Relaxed surfaces of Sb2O5 (C2/c)

Miller indices refer to the conventional cell with roughly a = 12.7 Å, b = 4.8 Å, c = 5.4 Å, beta = 103.9°. A slab's termination, or an adsorbate's site, needn't be the most stable one. Unless it was free, the lattice is the bulk crystal's, which may come from another functional.

A (100) slab with H2O added as an adsorbate (2 H, 41 O and 16 Sb atoms), relaxed in r2SCAN with the first 16 atoms held:
59
Lattice="4.8068 5.4474 0 -4.8068 5.4474 0 0 0 25.4445" pbc="T T F"
O -2.129 3.788 5.82
O 2.677 3.788 5.82
O -2.691 6.511 5.82
O 2.114 6.511 5.82
Sb 1.305 2.664 6.629
Sb -1.319 5.388 6.63
Sb 3.487 5.388 6.629
Sb 1.305 8.112 6.629
O -0.334 1.646 6.694
O 0.319 4.37 6.695
O -0.333 7.093 6.696
O 0.319 9.817 6.695
O 2.012 2.586 8.414
O -2.026 5.31 8.414
O 2.78 5.31 8.414
O 2.012 8.033 8.414
O 0.369 0.666 9.59
O -0.379 3.404 9.63
O 0.376 6.11 9.607
O -0.391 8.829 9.606
Sb 1.156 2.32 10.094
Sb -1.167 5.073 10.106
Sb 3.652 5.051 10.085
Sb 1.141 7.775 10.095
O -2.778 3.987 10.908
O 2.033 4.006 10.889
O -2.051 6.715 10.93
O 2.758 6.715 10.899
O 0.36 2.383 12.024
O 4.438 5.11 12.027
O -0.363 5.119 12.062
O 0.359 7.819 12.057
Sb -3.561 4.039 12.84
Sb 1.254 4.055 12.808
Sb 3.554 6.778 12.816
Sb -1.239 6.756 12.968
O -2.032 2.978 13.341
O -2.805 5.704 13.335
O -2.02 8.456 13.307
O 2.036 5.709 13.353
O -0.341 1.108 14.49
O 0.335 3.8 14.471
O 0.385 9.211 14.523
O -0.444 6.502 14.684
O -2.723 7.517 15.979
O -2.048 4.637 16.136
O 2.825 4.656 16.072
Sb 1.163 3.74 16.178
Sb 3.728 6.327 16.224
O 2.2 7.427 16.32
Sb 1.132 9.107 16.286
Sb -1.186 6.39 16.542
O 0.35 5.199 17.094
O -4.488 5.307 17.078
O -0.179 8.015 17.149
O -0.078 2.398 17.295
H 0.622 1.84 17.703
O -1.931 6.372 18.355
H -1.281 6.78 18.941

A (100) slab with H2O added as an adsorbate (2 H, 41 O and 16 Sb atoms), relaxed in r2SCAN with the first 16 atoms held:
59
Lattice="4.8068 5.4474 0 -4.8068 5.4474 0 0 0 25.4445" pbc="T T F"
O -2.129 3.788 5.82
O 2.677 3.788 5.82
O -2.691 6.511 5.82
O 2.114 6.511 5.82
Sb 1.305 2.664 6.629
Sb -1.319 5.388 6.63
Sb 3.487 5.388 6.629
Sb 1.305 8.112 6.629
O -0.334 1.646 6.694
O 0.319 4.37 6.695
O -0.333 7.093 6.696
O 0.319 9.817 6.695
O 2.012 2.586 8.414
O -2.026 5.31 8.414
O 2.78 5.31 8.414
O 2.012 8.033 8.414
O 0.371 0.666 9.603
O -0.385 3.391 9.614
O 0.374 6.111 9.601
O -0.386 8.837 9.608
Sb 1.149 2.327 10.095
Sb -1.16 5.06 10.096
Sb 3.646 5.055 10.093
Sb 1.144 7.774 10.093
O -2.77 3.989 10.906
O 2.027 4.001 10.898
O -2.045 6.717 10.911
O 2.756 6.715 10.911
O 0.351 2.383 12.041
O -0.367 5.11 12.044
O 4.436 5.109 12.034
O 0.362 7.823 12.039
Sb -3.561 4.044 12.836
Sb 1.246 4.049 12.838
Sb -1.252 6.765 12.884
Sb 3.552 6.768 12.853
O -2.803 5.713 13.322
O -2.022 8.446 13.307
O -2.039 2.978 13.355
O 2.028 5.705 13.355
O -0.383 1.061 14.538
O 0.373 3.814 14.518
O 0.348 9.226 14.503
O -0.404 6.511 14.572
O -2.726 7.504 16.03
O -2.092 4.677 16.072
Sb 1.1 3.723 16.284
O 2.764 4.728 16.336
Sb 3.753 6.422 16.328
O 2.101 7.41 16.295
Sb 1.1 9.094 16.255
Sb -1.158 6.415 16.367
O -4.444 5.295 17.141
O 0.235 5.26 17.135
O -0.272 8.02 17.104
O -0.219 2.549 17.166
H -3.085 6 18.047
O -2.17 6.258 18.35
H -1.787 5.491 18.796

A (100) slab with NH3 added as an adsorbate (3 H, 1 N, 40 O and 16 Sb atoms), relaxed in r2SCAN with the first 16 atoms held:
60
Lattice="4.8068 5.4474 0 -4.8068 5.4474 0 0 0 25.4445" pbc="T T F"
O -2.129 3.788 5.82
O 2.677 3.788 5.82
O -2.691 6.511 5.82
O 2.114 6.511 5.82
Sb 1.305 2.664 6.629
Sb -1.319 5.388 6.63
Sb 3.487 5.388 6.629
Sb 1.305 8.112 6.629
O -0.334 1.646 6.694
O 0.319 4.37 6.695
O -0.333 7.093 6.696
O 0.319 9.817 6.695
O 2.012 2.586 8.414
O -2.026 5.31 8.414
O 2.78 5.31 8.414
O 2.012 8.033 8.414
O 0.369 0.666 9.594
O -0.382 3.399 9.626
O 0.376 6.108 9.603
O -0.388 8.831 9.61
Sb 1.154 2.323 10.095
Sb -1.164 5.069 10.102
Sb 3.649 5.053 10.088
Sb 1.143 7.772 10.094
O -2.773 3.985 10.908
O 2.028 4.006 10.89
O -2.048 6.715 10.923
O 2.758 6.715 10.906
O 0.353 2.385 12.034
O 4.437 5.109 12.025
O -0.364 5.117 12.057
O 0.362 7.815 12.053
Sb 1.257 4.054 12.821
Sb 3.557 6.775 12.834
Sb 1.241 9.487 12.832
Sb -1.245 6.752 12.942
O -2.812 5.707 13.322
O -2.013 8.452 13.291
O -2.042 2.975 13.358
O 2.04 5.707 13.358
O -0.348 1.058 14.508
O 0.371 3.826 14.491
O 0.328 9.23 14.501
O -0.444 6.502 14.657
O -2.112 4.632 16.028
O -2.694 7.552 15.957
Sb 1.127 3.724 16.241
O 2.075 7.34 16.173
Sb 1.128 9.018 16.218
O 2.835 4.718 16.327
Sb 3.74 6.434 16.269
Sb -1.198 6.382 16.489
O -0.226 2.521 17.117
O 0.284 5.213 17.125
O -0.225 8.027 17.147
O -4.44 5.281 17.177
H -3.633 5.773 17.638
N -2.208 6.213 18.286
H -2.176 7.095 18.791
H -1.731 5.524 18.863

A (100) slab with NH3 added as an adsorbate (3 H, 1 N, 40 O and 16 Sb atoms), relaxed in r2SCAN with the first 16 atoms held:
60
Lattice="4.8068 5.4474 0 -4.8068 5.4474 0 0 0 25.4445" pbc="T T F"
O -2.129 3.788 5.82
O 2.677 3.788 5.82
O -2.691 6.511 5.82
O 2.114 6.511 5.82
Sb 1.305 2.664 6.629
Sb -1.319 5.388 6.63
Sb 3.487 5.388 6.629
Sb 1.305 8.112 6.629
O -0.334 1.646 6.694
O 0.319 4.37 6.695
O -0.333 7.093 6.696
O 0.319 9.817 6.695
O 2.012 2.586 8.414
O -2.026 5.31 8.414
O 2.78 5.31 8.414
O 2.012 8.033 8.414
O 0.371 0.665 9.598
O -0.384 3.394 9.616
O 0.374 6.112 9.602
O -0.387 8.835 9.609
Sb 1.149 2.325 10.093
Sb -1.162 5.062 10.098
Sb 3.648 5.055 10.091
Sb 1.144 7.775 10.094
O -2.772 3.988 10.907
O 2.029 4.001 10.895
O -2.048 6.715 10.918
O 2.757 6.714 10.909
O 0.353 2.383 12.035
O -0.366 5.112 12.045
O 4.439 5.109 12.033
O 0.36 7.822 12.043
Sb -3.563 4.042 12.839
Sb 1.249 4.051 12.827
Sb 3.553 6.771 12.848
Sb -1.25 6.762 12.898
O -2.799 5.707 13.333
O -2.024 8.446 13.309
O -2.04 2.978 13.352
O 2.03 5.705 13.352
O -0.375 1.069 14.529
O 0.36 3.812 14.498
O 0.353 9.226 14.51
O -0.41 6.512 14.593
O -2.709 7.516 16.038
O -2.086 4.676 16.131
Sb 1.103 3.722 16.254
O 2.768 4.725 16.304
Sb 3.75 6.425 16.314
O 2.104 7.421 16.292
Sb 1.098 9.11 16.266
Sb -1.152 6.41 16.399
O -4.47 5.297 17.137
O 0.27 5.254 17.123
O -0.249 8.022 17.139
O -0.206 2.547 17.161
H -3.028 6.124 18.261
N -2.033 6.3 18.438
H -1.608 5.533 18.947
H -1.889 7.172 18.932

A (100) slab (40 O and 16 Sb atoms), relaxed in r2SCAN with the first 16 atoms held:
56
Lattice="4.8068 5.4474 0 -4.8068 5.4474 0 0 0 25.4445" pbc="T T F"
O -2.129 3.788 5.82
O 2.677 3.788 5.82
O -2.691 6.511 5.82
O 2.114 6.511 5.82
Sb 1.305 2.664 6.629
Sb -1.319 5.388 6.63
Sb 3.487 5.388 6.629
Sb 1.305 8.112 6.629
O -0.334 1.646 6.694
O 0.319 4.37 6.695
O -0.333 7.093 6.696
O 0.319 9.817 6.695
O 2.012 2.586 8.414
O -2.026 5.31 8.414
O 2.78 5.31 8.414
O 2.012 8.033 8.414
O 0.371 0.666 9.605
O -0.386 3.39 9.605
O 0.372 6.113 9.605
O -0.386 8.837 9.605
Sb 1.146 2.33 10.094
Sb -1.16 5.054 10.094
Sb 3.647 5.054 10.094
Sb 1.146 7.778 10.094
O -2.773 3.993 10.907
O 2.034 3.993 10.907
O -2.048 6.717 10.907
O 2.759 6.717 10.907
O 0.355 2.383 12.038
O -0.37 5.106 12.038
O 4.437 5.106 12.038
O 0.355 7.83 12.038
Sb -3.563 4.045 12.851
Sb 1.243 4.045 12.852
Sb -1.258 6.769 12.851
Sb 3.549 6.769 12.851
O -2.031 2.986 13.34
O -2.79 5.71 13.34
O 2.017 5.71 13.34
O -2.031 8.433 13.34
O -0.392 1.065 14.531
O 0.377 3.788 14.531
O -0.391 6.512 14.531
O 0.377 9.236 14.531
O -2.084 4.729 16.249
O 2.722 4.729 16.248
O -2.737 7.452 16.249
O 2.07 7.452 16.249
Sb 1.084 3.71 16.316
Sb -1.098 6.433 16.315
Sb 3.709 6.433 16.315
Sb 1.084 9.157 16.315
O -0.288 2.587 17.125
O -4.533 5.31 17.125
O 0.274 5.31 17.125
O -0.288 8.034 17.125
